Relaxed crystal structures

Ag8In8OTe15 (C2), relaxed in HSEsol:
{"group": "C2", "cell": {"a": 12.686, "b": 12.801, "c": 13.825, "beta": 116.65}, "sites": [["Ag", "4c", 0.1463, 0, 0.0988], ["Ag", "4c", 0.187, 0.2879, 0.6204], ["Ag", "4c", 0.1905, 0.7783, 0.6416], ["Ag", "4c", 0.1944, 0.5291, 0.1214], ["In", "4c", 0.0509, 0.7897, 0.896], ["In", "4c", 0.0537, 0.5378, 0.3639], ["In", "4c", 0.0643, 0.2774, 0.8761], ["In", "4c", 0.0691, 0.0302, 0.3781], ["O", "2a", 0, 0.8698, 0], ["Te", "2a", 0, 0.4086, 0], ["Te", "2b", 0, 0.1594, 0.5], ["Te", "2b", 0, 0.6624, 0.5], ["Te", "4c", 0.1155, 0.905, 0.7599], ["Te", "4c", 0.1259, 0.1459, 0.2377], ["Te", "4c", 0.1316, 0.6613, 0.2431], ["Te", "4c", 0.1375, 0.4089, 0.7592], ["Te", "4c", 0.243, 0.4057, 0.484], ["Te", "4c", 0.2472, 0.6561, 0.9896]]}

Ag8In8OTe15 (C2), relaxed in r2SCAN:
{"group": "C2", "cell": {"a": 12.856, "b": 13.004, "c": 13.951, "beta": 116.85}, "sites": [["Ag", "4c", 0.1365, 0, 0.0944], ["Ag", "4c", 0.1856, 0.2874, 0.6205], ["Ag", "4c", 0.1906, 0.7766, 0.6425], ["Ag", "4c", 0.1936, 0.5281, 0.1218], ["In", "4c", 0.0522, 0.5357, 0.3629], ["In", "4c", 0.0516, 0.787, 0.8961], ["In", "4c", 0.0663, 0.2768, 0.8761], ["In", "4c", 0.0696, 0.0276, 0.3786], ["O", "2a", 0, 0.8662, 0], ["Te", "2a", 0, 0.4065, 0], ["Te", "2b", 0, 0.1571, 0.5], ["Te", "2b", 0, 0.6606, 0.5], ["Te", "4c", 0.116, 0.9036, 0.7604], ["Te", "4c", 0.1243, 0.1448, 0.2377], ["Te", "4c", 0.1319, 0.6599, 0.2442], ["Te", "4c", 0.1415, 0.4093, 0.7616], ["Te", "4c", 0.2416, 0.4034, 0.4829], ["Te", "4c", 0.2472, 0.6537, 0.9897]]}

Ag8In8AsTe15 (C2), relaxed in HSEsol:
{"group": "C2", "cell": {"a": 12.788, "b": 12.804, "c": 14.124, "beta": 116.75}, "sites": [["Ag", "4c", 0.0595, 0, 0.8826], ["Ag", "4c", 0.0613, 0.7438, 0.3735], ["Ag", "4c", 0.0629, 0.2442, 0.3746], ["Ag", "4c", 0.065, 0.494, 0.8743], ["In", "4c", 0.1699, 0.2336, 0.1131], ["In", "4c", 0.1874, 0.4951, 0.6259], ["In", "4c", 0.1879, 0.7461, 0.123], ["In", "4c", 0.1887, 0.9926, 0.6289], ["As", "2a", 0, 0.1109, 0], ["Te", "2a", 0, 0.6172, 0], ["Te", "2b", 0, 0.3673, 0.5], ["Te", "2b", 0, 0.8673, 0.5], ["Te", "4c", 0.1221, 0.1194, 0.7531], ["Te", "4c", 0.1216, 0.3677, 0.2468], ["Te", "4c", 0.1216, 0.8707, 0.2485], ["Te", "4c", 0.1273, 0.6223, 0.7523], ["Te", "4c", 0.2492, 0.8709, 0.9959], ["Te", "4c", 0.2498, 0.6207, 0.4979]]}

Ag8In8NTe15 (C2), relaxed in HSEsol:
{"group": "C2", "cell": {"a": 12.66, "b": 12.676, "c": 13.874, "beta": 116.56}, "sites": [["Ag", "4c", 0.1341, 0, 0.0928], ["Ag", "4c", 0.1871, 0.2883, 0.6242], ["Ag", "4c", 0.19, 0.78, 0.6379], ["Ag", "4c", 0.1941, 0.5333, 0.1226], ["In", "4c", 0.0533, 0.7964, 0.9021], ["In", "4c", 0.0554, 0.5371, 0.3645], ["In", "4c", 0.0657, 0.0317, 0.3749], ["In", "4c", 0.0661, 0.279, 0.8766], ["N", "2a", 0, 0.8819, 0], ["Te", "2a", 0, 0.4117, 0], ["Te", "2b", 0, 0.1619, 0.5], ["Te", "2b", 0, 0.6626, 0.5], ["Te", "4c", 0.1192, 0.9046, 0.7598], ["Te", "4c", 0.1269, 0.1489, 0.2384], ["Te", "4c", 0.1282, 0.6638, 0.2428], ["Te", "4c", 0.1399, 0.4134, 0.761], ["Te", "4c", 0.2451, 0.4058, 0.4887], ["Te", "4c", 0.2481, 0.6548, 0.9878]]}

Ag8In8NTe15 (C2), relaxed in r2SCAN:
{"group": "C2", "cell": {"a": 12.811, "b": 12.879, "c": 14.033, "beta": 116.58}, "sites": [["Ag", "4c", 0.1298, 0, 0.092], ["Ag", "4c", 0.1869, 0.2878, 0.6247], ["Ag", "4c", 0.1895, 0.7797, 0.6381], ["Ag", "4c", 0.1941, 0.5325, 0.1222], ["In", "4c", 0.0531, 0.7949, 0.9017], ["In", "4c", 0.0552, 0.536, 0.3645], ["In", "4c", 0.0662, 0.0308, 0.3755], ["In", "4c", 0.0666, 0.2786, 0.8765], ["N", "2a", 0, 0.88, 0], ["Te", "2a", 0, 0.4105, 0], ["Te", "2b", 0, 0.1612, 0.5], ["Te", "2b", 0, 0.6617, 0.5], ["Te", "4c", 0.1189, 0.9045, 0.7598], ["Te", "4c", 0.1267, 0.1487, 0.2389], ["Te", "4c", 0.1286, 0.6626, 0.2431], ["Te", "4c", 0.1409, 0.4133, 0.7617], ["Te", "4c", 0.2447, 0.4048, 0.4885], ["Te", "4c", 0.2482, 0.6542, 0.988]]}

Ag8In8Te15S (C2), relaxed in HSEsol:
{"group": "C2", "cell": {"a": 12.783, "b": 12.817, "c": 14.071, "beta": 116.74}, "sites": [["Ag", "4c", 0.1672, 0, 0.6098], ["Ag", "4c", 0.1864, 0.268, 0.1225], ["Ag", "4c", 0.1887, 0.5137, 0.6242], ["Ag", "4c", 0.1891, 0.7628, 0.1325], ["In", "4c", 0.0584, 0.5174, 0.8704], ["In", "4c", 0.059, 0.7678, 0.3833], ["In", "4c", 0.0625, 0.2627, 0.3743], ["In", "4c", 0.0656, 0.014, 0.8763], ["Te", "2a", 0, 0.1415, 0], ["Te", "2a", 0, 0.6434, 0], ["Te", "2b", 0, 0.3907, 0.5], ["Te", "4c", 0.1227, 0.8895, 0.2543], ["Te", "4c", 0.1266, 0.1342, 0.7446], ["Te", "4c", 0.1285, 0.6427, 0.7477], ["Te", "4c", 0.1315, 0.3912, 0.254], ["Te", "4c", 0.2468, 0.3883, 0.9928], ["Te", "4c", 0.2499, 0.6375, 0.4975], ["S", "2b", 0, 0.8763, 0.5]]}

Ag8In8Te15Se (C2), relaxed in HSEsol:
{"group": "C2", "cell": {"a": 12.811, "b": 12.831, "c": 14.145, "beta": 116.75}, "sites": [["Ag", "4c", 0.178, 0, 0.617], ["Ag", "4c", 0.1874, 0.2598, 0.1235], ["Ag", "4c", 0.1889, 0.507, 0.6248], ["Ag", "4c", 0.1889, 0.757, 0.1295], ["In", "4c", 0.0602, 0.5101, 0.8724], ["In", "4c", 0.0602, 0.7604, 0.3803], ["In", "4c", 0.0623, 0.2571, 0.3746], ["In", "4c", 0.0643, 0.008, 0.8758], ["Te", "2a", 0, 0.1349, 0], ["Te", "2a", 0, 0.6362, 0], ["Te", "2b", 0, 0.3845, 0.5], ["Te", "4c", 0.1237, 0.8828, 0.2523], ["Te", "4c", 0.1264, 0.1299, 0.7465], ["Te", "4c", 0.1275, 0.6349, 0.7481], ["Te", "4c", 0.1286, 0.3835, 0.2516], ["Te", "4c", 0.2482, 0.3821, 0.9957], ["Te", "4c", 0.2497, 0.6317, 0.4989], ["Se", "2b", 0, 0.8764, 0.5]]}

Ag8In8Te15Cl (C2), relaxed in HSEsol:
{"group": "C2", "cell": {"a": 12.912, "b": 12.846, "c": 14.244, "beta": 116.35}, "sites": [["Ag", "4c", 0.0566, 0, 0.3733], ["Ag", "4c", 0.0642, 0.7542, 0.8735], ["Ag", "4c", 0.0656, 0.2562, 0.8761], ["Ag", "4c", 0.0709, 0.4858, 0.3629], ["In", "4c", 0.1829, 0.0042, 0.1219], ["In", "4c", 0.1868, 0.2525, 0.6245], ["In", "4c", 0.1867, 0.5041, 0.125], ["In", "4c", 0.1938, 0.7458, 0.6277], ["Te", "2a", 0, 0.3784, 0], ["Te", "2a", 0, 0.8739, 0], ["Te", "2b", 0, 0.1271, 0.5], ["Te", "4c", 0.1133, 0.1247, 0.2454], ["Te", "4c", 0.1224, 0.6308, 0.2506], ["Te", "4c", 0.128, 0.3807, 0.7511], ["Te", "4c", 0.1281, 0.8771, 0.7498], ["Te", "4c", 0.2451, 0.8789, 0.4962], ["Te", "4c", 0.2493, 0.6313, 0.9994], ["Cl", "2b", 0, 0.6545, 0.5]]}

Ag8In8Te15Br (C2), relaxed in HSEsol:
{"group": "C2", "cell": {"a": 12.908, "b": 12.808, "c": 14.233, "beta": 116.07}, "sites": [["Ag", "4c", 0.0568, 0, 0.3752], ["Ag", "4c", 0.0626, 0.756, 0.8718], ["Ag", "4c", 0.0651, 0.4991, 0.3721], ["Ag", "4c", 0.0686, 0.2596, 0.8775], ["In", "4c", 0.1824, 0.0061, 0.1214], ["In", "4c", 0.1861, 0.2564, 0.625], ["In", "4c", 0.1863, 0.507, 0.1255], ["In", "4c", 0.2031, 0.7491, 0.6319], ["Te", "2a", 0, 0.3813, 0], ["Te", "2a", 0, 0.8754, 0], ["Te", "2b", 0, 0.1306, 0.5], ["Te", "4c", 0.1076, 0.1254, 0.2426], ["Te", "4c", 0.1237, 0.6335, 0.2527], ["Te", "4c", 0.1265, 0.3857, 0.7505], ["Te", "4c", 0.1294, 0.8793, 0.7497], ["Te", "4c", 0.2478, 0.6339, 0.9986], ["Te", "4c", 0.249, 0.8838, 0.4978], ["Br", "2b", 0, 0.6451, 0.5]]}
